Relaxed surfaces of GeFe6Sb3 (P63/m)

Miller indices refer to the conventional cell with roughly a = 10.1 Å, c = 4.0 Å. A slab's termination, or an adsorbate's site, needn't be the most stable one. Unless it was free, the lattice is the bulk crystal's, which may come from another functional.

A (20-21) slab (48 Fe, 8 Ge and 24 Sb atoms, net moment 132.4 μB), relaxed in r2SCAN:
80
Lattice="9.816 0 0 4.908 11.819 0 0 0 25.5997" pbc="T T F"
Sb 9.981 11.743 6.512
Sb 6.62 8.914 6.708
Ge 3.908 9.202 6.673
Fe 12.333 11.159 7.602
Sb 6.483 4.748 7.849
Fe 7.811 11.042 7.828
Fe 5.137 11.077 7.795
Fe 6.33 1.864 7.864
Fe 3.625 1.624 8.012
Sb 8.957 1.658 7.952
Sb 12.431 7.357 8.236
Fe 5.385 7.226 8.46
Fe 4.01 5.195 8.559
Fe 1.657 0.779 9.148
Sb 1.847 3.486 9.055
Fe 5.143 0.26 9.213
Fe 6.147 9.462 9.269
Fe 13.49 9.485 9.306
Ge 4.89 2.994 9.566
Fe 7.568 0.041 9.831
Fe 7.249 2.485 10.14
Ge 4.926 11.333 10.341
Fe 9.813 2.026 10.645
Fe 6.195 4.854 10.62
Fe 4.237 7.455 10.636
Sb 8.123 10.795 10.552
Sb 7.024 7.472 10.682
Sb 8.842 4.598 10.804
Fe 3.567 4.688 10.807
Fe 3.168 1.75 10.896
Sb 5.871 0.734 11.831
Fe 5.425 9.468 11.803
Sb 12.469 9.649 11.753
Fe 1.746 3.503 11.923
Sb 11.582 6.318 11.912
Fe 1.348 0.402 12.157
Fe 8.494 0.491 12.242
Fe 4.969 3.275 12.18
Ge 4.877 5.843 12.462
Fe 7.542 2.876 12.597
Fe 7.182 5.271 13.003
Ge 9.847 2.304 13.138
Fe 9.755 4.872 13.42
Fe 3.56 7.746 13.442
Fe 6.23 7.656 13.358
Sb 3.142 1.829 13.688
Fe 3.162 4.644 13.676
Sb 8.853 7.413 13.768
Sb 7.163 10.317 13.846
Fe 4.391 10.499 13.797
Fe 11.556 6.397 14.704
Sb 5.882 3.549 14.796
Fe 11.157 3.459 14.793
Sb 7.7 0.676 14.917
Fe 0.671 0.693 14.964
Fe 8.529 3.294 14.98
Fe 4.911 6.122 14.954
Sb 11.509 9.172 15.048
Ge 4.89 8.634 15.259
Fe 7.475 5.663 15.459
Fe 7.155 8.106 15.769
Ge 9.834 5.153 16.034
Fe 6.142 10.481 16.294
Fe 13.485 10.504 16.331
Fe 9.581 7.887 16.387
Sb 3.061 4.661 16.545
Fe 3.251 7.368 16.452
Fe 10.713 2.953 17.041
Fe 9.339 0.922 17.14
Sb 2.293 0.79 17.364
Sb 5.767 6.49 17.647
Fe 11.099 6.524 17.587
Fe 8.394 6.283 17.736
Sb 8.241 3.4 17.751
Fe 4.679 8.89 17.805
Fe 11.821 8.924 17.772
Fe 7.299 8.807 17.998
Ge 5.907 10.764 18.926
Sb 13.012 11.053 18.892
Sb 9.651 8.224 19.088

A (10-11) slab (36 Fe, 6 Ge and 18 Sb atoms, net moment 101.8 μB), relaxed in r2SCAN:
60
Lattice="9.816 0 0 4.908 9.4404 0 0 0 25.341" pbc="T T F"
Sb 6.309 5.498 6.653
Ge 9.915 8.279 7.395
Sb 2.855 2.459 7.8
Fe 5.271 3.369 7.906
Fe 12.239 7.562 7.882
Fe 4.907 6.951 8.241
Fe 8.109 6.741 8.273
Sb 10.65 5.585 8.409
Fe 3.63 4.909 8.936
Fe 3.689 0.163 8.966
Fe 6.294 0.12 9.126
Sb 13.862 9.32 9.069
Fe 6.191 5.119 9.266
Sb 7.075 2.717 9.872
Fe 6.677 7.997 9.863
Fe 9.782 7.696 10.004
Fe 4.373 2.706 10.098
Fe 12.243 7.073 10.217
Sb 1.835 1.237 10.677
Ge 4.774 6.576 10.671
Sb 8.105 5.861 10.983
Ge 4.934 0.519 11.131
Fe 12.222 9.27 11.426
Sb 2.679 4.448 11.535
Fe 5.469 4.393 11.574
Fe 5.03 8.828 11.73
Fe 8.016 8.494 11.896
Fe 6.249 2.084 12.512
Fe 3.68 2.147 12.587
Sb 10.749 7.219 12.569
Sb 8.883 1.709 12.772
Fe 3.567 6.844 12.829
Fe 6.136 6.781 12.754
Fe 1.8 0.434 13.445
Fe 4.786 0.1 13.611
Fe 4.347 4.534 13.767
Sb 7.137 4.48 13.806
Fe 12.318 9.098 13.915
Ge 4.882 8.409 14.21
Sb 1.711 3.066 14.358
Ge 5.042 2.351 14.671
Sb 7.981 7.691 14.664
Fe 7.388 1.854 15.124
Fe 5.443 6.222 15.243
Fe 9.85 1.231 15.337
Fe 3.139 0.931 15.478
Sb 12.557 6.211 15.469
Fe 3.625 3.808 16.075
Fe 13.338 8.807 16.215
Sb 10.677 9.048 16.272
Fe 6.186 4.019 16.405
Fe 6.127 8.765 16.375
Sb 8.982 3.343 16.932
Fe 4.909 1.976 17.1
Fe 1.707 2.186 17.068
Fe 4.545 5.559 17.435
Fe 7.393 1.365 17.459
Sb 6.961 6.469 17.541
Ge 9.717 0.648 17.946
Sb 3.507 3.43 18.688
